Relaxed surfaces of Cu6VWSe8 (F-43m)

Miller indices refer to the conventional cell with roughly a = 11.2 Å. A slab's termination, or an adsorbate's site, needn't be the most stable one. Unless it was free, the lattice is the bulk crystal's, which may come from another functional.

A (100) slab (12 Cu, 16 Se, 2 V and 2 W atoms, net moment 2 μB), relaxed in r2SCAN+rVV10:
32
Lattice="7.8337 0 0 0 7.8337 0 0 0 26.0342" pbc="T T F"
Cu 0 0 7.675
Se 1.952 0 8.817
Se 5.881 0 8.817
Se 2.002 3.917 8.794
Se 5.831 3.917 8.794
Cu 1.934 1.982 10.199
Cu 5.9 1.982 10.199
W 3.917 3.917 10.167
Cu 1.934 5.852 10.199
Cu 5.9 5.852 10.199
V 0 0 10.317
Se 0 1.946 11.644
Se 3.917 1.957 11.569
Se 0 5.888 11.644
Se 3.917 5.877 11.569
Cu 3.917 3.917 12.946
Cu 0 0 13.088
Se 1.971 3.917 14.39
Se 5.862 3.917 14.39
Se 1.96 0 14.465
Se 5.874 0 14.465
V 3.917 3.917 15.718
Cu 1.935 1.983 15.835
Cu 5.899 1.983 15.835
Cu 1.935 5.851 15.835
Cu 5.899 5.851 15.835
W 0 0 15.867
Se 0 1.915 17.24
Se 3.917 1.964 17.217
Se 0 5.919 17.24
Se 3.917 5.869 17.217
Cu 3.917 3.917 18.359

A (111) slab (24 Cu, 32 Se, 4 V and 4 W atoms, net moment 4 μB), relaxed in r2SCAN+rVV10 with the first 32 atoms held:
64
Lattice="7.8337 0 0 0 13.6897 0 0 0 25.985" pbc="T T F"
W 0 4.603 10.582
W 3.917 11.448 10.582
Se 0 2.345 11.39
Se 3.917 2.328 11.405
Se 1.955 5.743 11.377
Se 5.879 5.743 11.377
Se 0 9.172 11.405
Se 3.917 9.19 11.39
Se 1.962 12.588 11.377
Se 5.872 12.588 11.377
Cu 3.917 0.033 12.169
Cu 1.961 3.481 12.191
Cu 5.872 3.481 12.191
Cu 0 6.878 12.169
Cu 1.955 10.326 12.191
Cu 5.878 10.326 12.191
V 3.917 2.362 13.794
V 0 9.207 13.794
Se 0 0.1 14.608
Se 3.917 0.108 14.586
Se 1.977 3.507 14.593
Se 5.857 3.507 14.593
Se 3.917 6.945 14.608
Se 0 6.952 14.586
Se 1.94 10.352 14.593
Se 5.894 10.352 14.593
Cu 1.961 1.243 15.398
Cu 5.872 1.243 15.398
Cu 3.917 4.692 15.42
Cu 1.955 8.088 15.398
Cu 5.878 8.088 15.398
Cu 0 11.536 15.42
V 0 0.052 7.515
V 3.917 6.897 7.515
Se 1.924 1.158 8.09
Se 5.909 1.158 8.09
Se 3.917 4.669 8.057
Se 1.992 8.003 8.09
Se 5.841 8.003 8.09
Se 0 11.514 8.057
Se 0 4.594 8.192
Se 3.917 11.439 8.192
Cu 0 2.318 8.977
Cu 1.96 5.75 8.966
Cu 5.873 5.75 8.966
Cu 3.917 9.163 8.977
Cu 1.957 12.595 8.966
Cu 5.877 12.595 8.966
W 0 0.118 17.01
W 3.917 6.963 17.01
Se 1.965 1.255 17.809
Se 5.869 1.255 17.809
Se 3.917 4.694 17.817
Se 1.952 8.1 17.809
Se 5.882 8.1 17.809
Se 0 11.539 17.817
Cu 0 2.56 18.193
Cu 1.813 5.747 18.2
Cu 6.021 5.747 18.2
Cu 3.917 9.404 18.193
Cu 2.104 12.592 18.2
Cu 5.73 12.592 18.2
Se 0 4.669 19.112
Se 3.917 11.514 19.112

A (211) slab (36 Cu, 48 Se, 6 V and 6 W atoms, net moment 5.9 μB), relaxed in r2SCAN+rVV10 with the first 48 atoms held:
96
Lattice="7.8337 0 0 0 19.2745 0 0 0 29.5757" pbc="T T F"
Se 0 0.871 11.947
W 0 3.27 11.938
Se 0 10.517 11.933
V 0 12.907 11.938
Cu 3.917 17.706 11.91
Se 3.917 0.85 11.955
Cu 3.917 8.108 11.965
Se 3.917 10.503 11.951
Cu 1.961 1.675 13.08
Cu 5.872 1.675 13.08
Se 1.955 4.079 13.067
Se 5.879 4.079 13.067
Cu 1.955 11.317 13.076
Cu 5.878 11.317 13.076
Se 1.94 13.72 13.072
Se 5.894 13.72 13.072
V 3.917 0.086 14.219
Cu 0 4.885 14.192
Se 0 7.303 14.236
Se 3.917 7.325 14.228
W 3.917 9.723 14.219
Cu 0 14.561 14.246
Se 0 16.956 14.232
Se 3.917 16.971 14.214
Se 1.962 10.532 15.348
Se 5.872 10.532 15.348
Se 1.977 0.899 15.353
Se 5.857 0.899 15.353
Cu 1.955 8.129 15.361
Cu 5.878 8.129 15.361
Cu 1.961 17.771 15.358
Cu 5.872 17.771 15.358
Cu 3.917 1.74 16.528
Se 0 4.15 16.496
Se 3.917 4.135 16.514
V 0 6.539 16.5
Cu 3.917 11.338 16.473
Se 0 13.778 16.51
Se 3.917 13.756 16.518
W 0 16.176 16.5
Cu 1.955 4.95 17.639
Cu 5.878 4.95 17.639
Se 1.94 7.352 17.635
Se 5.894 7.352 17.635
Cu 1.961 14.582 17.643
Cu 5.872 14.582 17.643
Se 1.955 16.986 17.63
Se 5.879 16.986 17.63
Se 0 17.024 7.306
Se 3.917 16.85 7.417
V 0 0.018 7.552
Se 1.927 0.869 8.454
Se 5.907 0.869 8.454
Cu 1.981 17.726 8.515
Cu 5.852 17.726 8.515
Se 3.917 4.189 9.583
Se 0 13.641 9.62
Se 3.917 13.719 9.591
W 3.917 16.079 9.635
Cu 0 1.665 9.669
Se 0 4.069 9.686
V 3.917 6.468 9.815
Cu 0 11.37 9.818
Se 1.99 7.321 10.725
Se 5.843 7.321 10.725
Cu 1.958 4.902 10.799
Cu 5.876 4.902 10.799
Cu 1.975 14.466 10.776
Cu 5.859 14.466 10.776
Se 1.959 16.882 10.782
Se 5.875 16.882 10.782
Cu 0 18.061 18.458
V 3.917 12.919 18.73
Se 3.917 0.918 18.782
W 3.917 3.327 18.776
Cu 0 8.196 18.783
Se 0 10.59 18.812
Se 3.917 10.565 18.758
Cu 1.816 1.781 19.505
Cu 6.018 1.781 19.505
Se 1.951 4.128 19.909
Se 5.882 4.128 19.909
Se 1.957 13.78 19.936
Se 5.877 13.78 19.936
Se 0 0.472 20.026
Cu 1.976 11.356 19.963
Cu 5.858 11.356 19.963
Cu 3.917 5.189 20.73
Cu 3.917 14.478 20.845
Se 0 7.309 21.005
W 0 9.726 21.065
Cu 2.107 8.157 21.741
Cu 5.727 8.157 21.741
Se 1.952 10.453 22.184
Se 5.882 10.453 22.184
Se 3.917 6.849 22.302

A (310) slab (36 Cu, 48 Se, 6 V and 6 W atoms, net moment 2 μB), relaxed in r2SCAN+rVV10:
96
Lattice="11.2268 0 0 0 17.5166 0 0 0 28.7453" pbc="T T F"
Cu 11.088 14.101 7.873
Se 4.268 12.996 8.466
Se 9.847 12.425 8.86
Se 1.245 15.475 9.115
Se 7.073 15.516 9.199
Cu 5.593 2.39 9.26
Se 9.834 0.816 9.943
Se 4.225 0.739 9.98
Cu 2.808 13.905 10.119
W 5.612 13.888 10.117
Cu 11.08 10.89 10.184
V 0.01 13.791 10.317
Cu 8.416 13.82 10.275
Se 1.358 3.417 10.667
Se 6.98 3.409 10.73
Cu 5.704 16.549 10.883
Cu 11.156 16.565 10.862
Cu 11.024 8.634 11.08
Se 6.907 12.153 11.077
Se 1.474 12.205 11.239
Se 10.015 6.494 11.471
W 11.215 1.749 11.612
Se 4.234 6.17 11.553
Cu 8.418 1.694 11.673
Cu 2.793 1.753 11.665
V 5.612 1.658 11.793
Se 4.218 14.897 11.826
Se 9.877 14.821 11.932
Cu 11.218 4.49 12.334
Cu 5.548 4.362 12.432
Se 6.965 8.776 12.372
Se 1.365 0.016 12.556
Se 1.437 8.857 12.7
Se 7.014 17.503 12.677
Cu 5.607 13.194 12.788
Cu 0.098 13.184 12.931
W 5.64 7.028 13.241
Cu 8.467 7.099 13.22
Se 9.844 2.716 13.335
Cu 2.846 6.981 13.347
Se 4.222 2.586 13.448
V 0.062 7.083 13.385
Se 4.223 11.443 13.669
Se 9.897 11.405 13.694
Se 7.084 5.274 14.052
Se 1.359 5.276 14.155
Cu 5.701 9.633 14.219
Cu 11.193 0.938 14.286
Cu 5.58 0.814 14.46
Cu 0.088 9.635 14.526
Se 6.973 13.992 14.59
Se 1.471 13.994 14.694
Se 9.836 7.825 15.076
Se 4.283 7.864 15.051
Se 9.836 16.682 15.297
V 5.675 12.186 15.36
Cu 8.459 12.287 15.399
Se 4.231 16.553 15.41
W 0.026 12.24 15.504
Cu 2.854 12.169 15.525
Cu 5.711 6.084 15.814
Cu 11.22 6.074 15.957
Se 7.051 10.411 16.046
Se 1.401 1.765 16.068
Se 6.978 1.736 16.189
Cu 11.161 14.906 16.313
Se 1.352 10.492 16.374
Cu 5.605 14.779 16.411
Se 4.263 4.447 16.813
Se 9.831 4.371 16.919
V 11.225 0.094 16.953
W 5.602 0.002 17.133
Cu 8.406 -0.001 17.08
Cu 2.805 0.058 17.073
Se 9.847 13.098 17.192
Se 4.401 12.774 17.274
Se 7.087 7.064 17.506
Se 1.294 7.115 17.668
Cu 5.411 10.634 17.666
Cu 0.091 2.719 17.862
Cu 5.543 2.704 17.883
Se 1.367 15.859 18.015
Se 6.971 15.851 18.078
V 5.623 5.477 18.428
Cu 2.803 5.448 18.47
Cu 8.422 5.363 18.626
W 11.225 5.381 18.628
Cu 5.466 8.379 18.561
Se 4.22 0.935 18.802
Se 9.838 1.013 18.765
Se 1.46 3.752 19.546
Cu 11.207 16.879 19.485
Se 6.858 3.793 19.63
Se 4.233 6.843 19.885
Se 9.881 6.273 20.279
Cu 5.475 5.168 20.873

A (100) slab (12 Cu, 16 Se, 2 V and 2 W atoms, net moment 2 μB), relaxed in r2SCAN+rVV10 with the first 16 atoms held:
32
Lattice="7.8337 0 0 0 7.8337 0 0 0 24.5894" pbc="T T F"
Se 0 1.955 10.155
Se 3.917 1.977 10.161
Se 0 5.879 10.155
Se 3.917 5.857 10.161
Cu 0 0 11.539
Cu 3.917 3.917 11.606
Se 1.94 0 12.983
Se 5.894 0 12.983
Se 1.962 3.917 12.99
Se 5.872 3.917 12.99
V 0 0 14.379
Cu 1.955 1.955 14.379
Cu 5.878 1.955 14.379
W 3.917 3.917 14.379
Cu 1.955 5.878 14.379
Cu 5.878 5.878 14.379
Se 1.905 0 7.376
Se 5.929 0 7.376
Se 2.085 3.917 7.412
Se 5.749 3.917 7.412
W 0 0 8.753
Cu 1.968 1.963 8.77
Cu 5.866 1.963 8.77
V 3.917 3.917 8.793
Cu 1.968 5.871 8.77
Cu 5.866 5.871 8.77
Se 0 1.965 15.83
Se 0 5.868 15.83
Se 3.917 1.975 15.867
Se 3.917 5.859 15.867
Cu 0 0 16.98
Cu 3.917 3.917 17.069

A (210) slab (36 Cu, 48 Se, 6 V and 6 W atoms, net moment 1.9 μB), relaxed in r2SCAN+rVV10:
96
Lattice="11.0785 0 0 5.5392 12.5189 0 0 0 32.1187" pbc="T T F"
Cu 5.783 8.111 7.667
Se 12.454 7.052 8.059
Se 6.953 6.272 8.425
Se 4.392 9.309 9.074
Se 9.648 9.401 9.174
Cu 5.772 4.524 9.599
W 11.123 7.667 9.84
Cu 13.896 7.646 9.858
V 5.564 7.434 10.038
Cu 8.354 7.516 9.993
Cu 5.8 2.161 10.241
Se 12.263 12.427 10.343
Se 6.875 12.065 10.434
Se 9.887 5.759 10.504
Se 4.083 5.731 10.698
Cu 11.067 10.292 10.92
Cu 5.604 10.12 11.031
Se 9.729 2.018 11.604
Se 12.497 8.429 11.679
Se 4.096 2.088 11.824
Se 6.904 8.227 11.803
Cu 8.247 0.218 12.18
W 11.028 0.155 12.242
Cu 2.712 0.147 12.309
V 5.458 0.234 12.303
Cu 11.169 6.497 12.369
Cu 5.497 6.41 12.495
Se 9.714 10.847 12.829
Se 15.153 10.813 12.809
Se 6.868 4.505 13.034
Se 12.429 4.542 13.038
Cu 11.004 2.63 13.535
Cu 5.486 2.632 13.689
Se 1.297 0.752 14.148
Se 6.899 0.753 14.109
Se 9.688 7.008 14.194
Se 4.104 6.992 14.316
Cu 5.428 11.402 14.735
Cu 11.07 11.408 14.709
Cu 2.733 5.117 14.919
W 5.513 5.14 14.913
Cu 8.278 5.167 14.858
V 11.043 5.163 14.852
Se 6.837 9.562 15.395
Se 12.457 9.561 15.377
Se 9.679 3.309 15.457
Se 4.137 3.281 15.563
Cu 11.072 7.713 16.018
Cu 5.533 7.653 16.101
Se 9.676 12.085 16.556
Se 6.918 5.805 16.741
Se 12.376 5.804 16.723
Se 15.219 12.057 16.662
Cu 8.272 10.249 17.199
W 11.053 10.226 17.206
V 5.504 10.203 17.266
Cu 13.817 10.199 17.26
Cu 5.531 3.958 17.409
Cu 10.967 3.965 17.384
Se 9.643 8.375 17.803
Se 4.149 8.358 17.925
Se 1.297 2.095 17.97
Se 6.899 2.094 18.01
Cu 5.486 0.215 18.429
Cu 11.004 0.218 18.583
Se 6.89 10.824 19.081
Se 12.408 10.861 19.085
Se 4.175 4.519 19.289
Se 9.614 4.554 19.31
Cu 11.037 8.956 19.624
Cu 5.63 8.87 19.75
V 5.458 2.613 19.815
Cu 2.712 2.7 19.809
Cu 8.247 2.63 19.939
W 11.028 2.692 19.877
Se 4.096 0.759 20.294
Se 12.443 7.139 20.316
Se 6.958 6.937 20.44
Se 9.729 0.829 20.514
Cu 11.143 5.246 21.087
Cu 5.528 5.074 21.198
Se 9.623 9.635 21.421
Se 4.348 9.607 21.615
Se 12.414 3.301 21.684
Se 6.723 2.939 21.776
Cu 5.8 0.687 21.878
Cu 13.893 7.85 22.125
V 11.104 7.932 22.081
W 5.584 7.699 22.279
Cu 8.356 7.72 22.261
Cu 11.312 10.842 22.52
Se 4.109 5.965 22.944
Se 9.931 6.057 23.044
Se 12.493 9.095 23.693
Se 6.915 8.314 24.059
Cu 11.322 7.255 24.451

A (310) slab (36 Cu, 48 Se, 6 V and 6 W atoms, net moment 2 μB), relaxed in r2SCAN+rVV10:
96
Lattice="11.2268 0 0 0 17.5166 0 0 0 26.995" pbc="T T F"
Se 4.28 0.797 7.629
Se 9.806 0.198 7.956
Se 1.198 3.168 8.167
Se 7.013 3.205 8.328
Cu 0.005 7.646 8.379
Se 4.295 6.029 9.092
Se 9.824 6.016 9.107
V 5.575 1.63 9.246
Cu 2.789 1.697 9.227
W 11.204 1.513 9.335
Cu 10.991 16.205 9.315
Cu 8.372 1.526 9.4
Se 6.975 8.64 9.825
Se 1.413 8.668 9.844
Cu 0.015 4.255 9.96
Cu 5.695 4.282 10
Cu 5.575 13.182 10.087
Cu 10.946 13.946 10.138
Se 6.827 17.411 10.168
Se 1.494 17.454 10.333
Se 9.987 11.753 10.537
Se 4.222 11.437 10.695
Cu 2.83 6.913 10.785
W 5.634 6.951 10.784
Cu 8.433 7.014 10.83
Se 4.218 2.639 10.95
V 0.01 6.943 10.864
Se 9.845 2.583 11.027
Cu 5.62 9.634 11.534
Cu 11.2 9.73 11.477
Se 7.016 14.088 11.606
Se 1.37 5.238 11.73
Se 7.046 5.255 11.74
Se 1.385 14.149 11.746
Cu 5.62 0.966 11.9
Cu 0.091 0.951 11.988
Cu 8.474 12.319 12.341
Se 4.236 7.881 12.514
Se 9.892 7.927 12.52
W 0.058 12.305 12.508
Cu 2.826 12.293 12.487
V 5.645 12.28 12.465
Se 4.191 16.722 12.766
Se 9.899 16.686 12.801
Se 7.058 10.56 13.211
Se 1.404 10.486 13.289
Cu 5.634 14.905 13.389
Cu 0.006 6.133 13.527
Cu 5.619 6.129 13.468
Cu 0.021 14.873 13.606
Se 7.017 1.776 13.706
Se 1.445 1.701 13.784
Se 4.285 13.092 14.194
Se 9.805 13.056 14.229
Se 4.279 4.335 14.475
Se 9.85 4.381 14.481
V 0.032 17.498 14.53
W 5.671 17.474 14.487
Cu 8.44 17.485 14.508
Cu 2.861 17.46 14.654
Cu 5.704 11.311 15.007
Cu 0.006 11.296 15.095
Se 6.998 15.629 15.249
Se 1.432 7.007 15.255
Se 6.983 7.023 15.265
Se 1.402 15.69 15.389
Cu 5.587 2.532 15.518
Cu 0.007 2.628 15.461
Se 9.832 9.623 16.045
Se 4.231 9.679 15.968
V 5.623 5.319 16.131
Cu 2.82 5.248 16.165
W 0.02 5.311 16.211
Cu 8.443 5.348 16.21
Se 9.836 0.825 16.3
Se 4.373 0.509 16.458
Se 7.108 12.325 16.662
Se 1.213 12.367 16.827
Cu 5.332 15.832 16.857
Cu 11.188 16.596 16.908
Cu 0.082 7.98 16.995
Cu 5.628 8.007 17.035
Se 1.362 3.622 17.17
Se 7.027 3.594 17.151
Cu 2.759 10.736 17.595
V 11.188 10.631 17.749
W 5.59 10.748 17.66
Cu 5.377 13.574 17.68
Cu 8.402 10.565 17.768
Se 4.211 6.245 17.888
Se 9.909 6.233 17.903
Cu 5.618 4.616 18.616
Se 1.399 9.057 18.667
Se 6.812 9.093 18.828
Se 4.193 12.064 19.039
Se 9.893 11.464 19.366

A (110) slab (24 Cu, 32 Se, 4 V and 4 W atoms, net moment 4 μB), relaxed in r2SCAN+rVV10:
64
Lattice="7.8337 0 0 0 11.2268 0 0 0 30.4014" pbc="T T F"
Se 0 9.788 7.325
Se 0 4.262 7.392
Cu 1.805 11.186 7.578
Cu 6.028 11.186 7.578
Se 1.938 6.973 9.249
Se 5.895 6.973 9.249
Se 2.001 1.404 9.334
Se 5.833 1.404 9.334
Cu 0 2.812 9.279
W 0 5.603 9.268
Cu 0 8.385 9.35
V 0 0.009 9.41
Cu 1.946 5.643 11.241
Cu 5.887 5.643 11.241
Se 0 4.213 11.255
Se 3.917 4.259 11.303
Se 0 9.823 11.313
Se 3.917 9.827 11.325
Cu 1.976 11.22 11.308
Cu 5.858 11.22 11.308
Cu 3.917 2.808 13.221
V 3.917 5.624 13.222
Se 1.989 7.003 13.225
Se 5.845 7.003 13.225
W 3.917 0.002 13.27
Se 1.967 1.4 13.251
Se 5.867 1.4 13.251
Cu 3.917 8.435 13.275
Cu 1.953 0.014 15.223
Cu 5.881 0.014 15.223
Se 0 4.227 15.174
Se 3.917 4.241 15.157
Cu 1.964 5.628 15.179
Cu 5.87 5.628 15.179
Se 3.917 9.841 15.228
Se 0 9.854 15.245
Cu 0 2.822 17.126
W 0 5.616 17.132
V 0 0.011 17.179
Se 1.928 1.39 17.177
Se 5.906 1.39 17.177
Se 1.95 7.014 17.15
Se 5.883 7.014 17.15
Cu 0 8.421 17.18
Se 0 4.213 19.076
Se 3.917 4.21 19.089
Cu 1.941 5.606 19.093
Cu 5.893 5.606 19.093
Se 3.917 9.826 19.146
Se 0 9.872 19.098
Cu 1.97 0.03 19.16
Cu 5.863 0.03 19.16
V 3.917 5.623 20.991
Cu 3.917 2.772 21.051
Se 1.916 7.017 21.067
Se 5.918 7.017 21.067
Cu 3.917 8.425 21.122
W 3.917 11.217 21.134
Se 1.978 1.359 21.152
Se 5.855 1.359 21.152
Cu 2.112 5.572 22.823
Cu 5.722 5.572 22.823
Se 3.917 9.876 23.009
Se 3.917 4.175 23.077
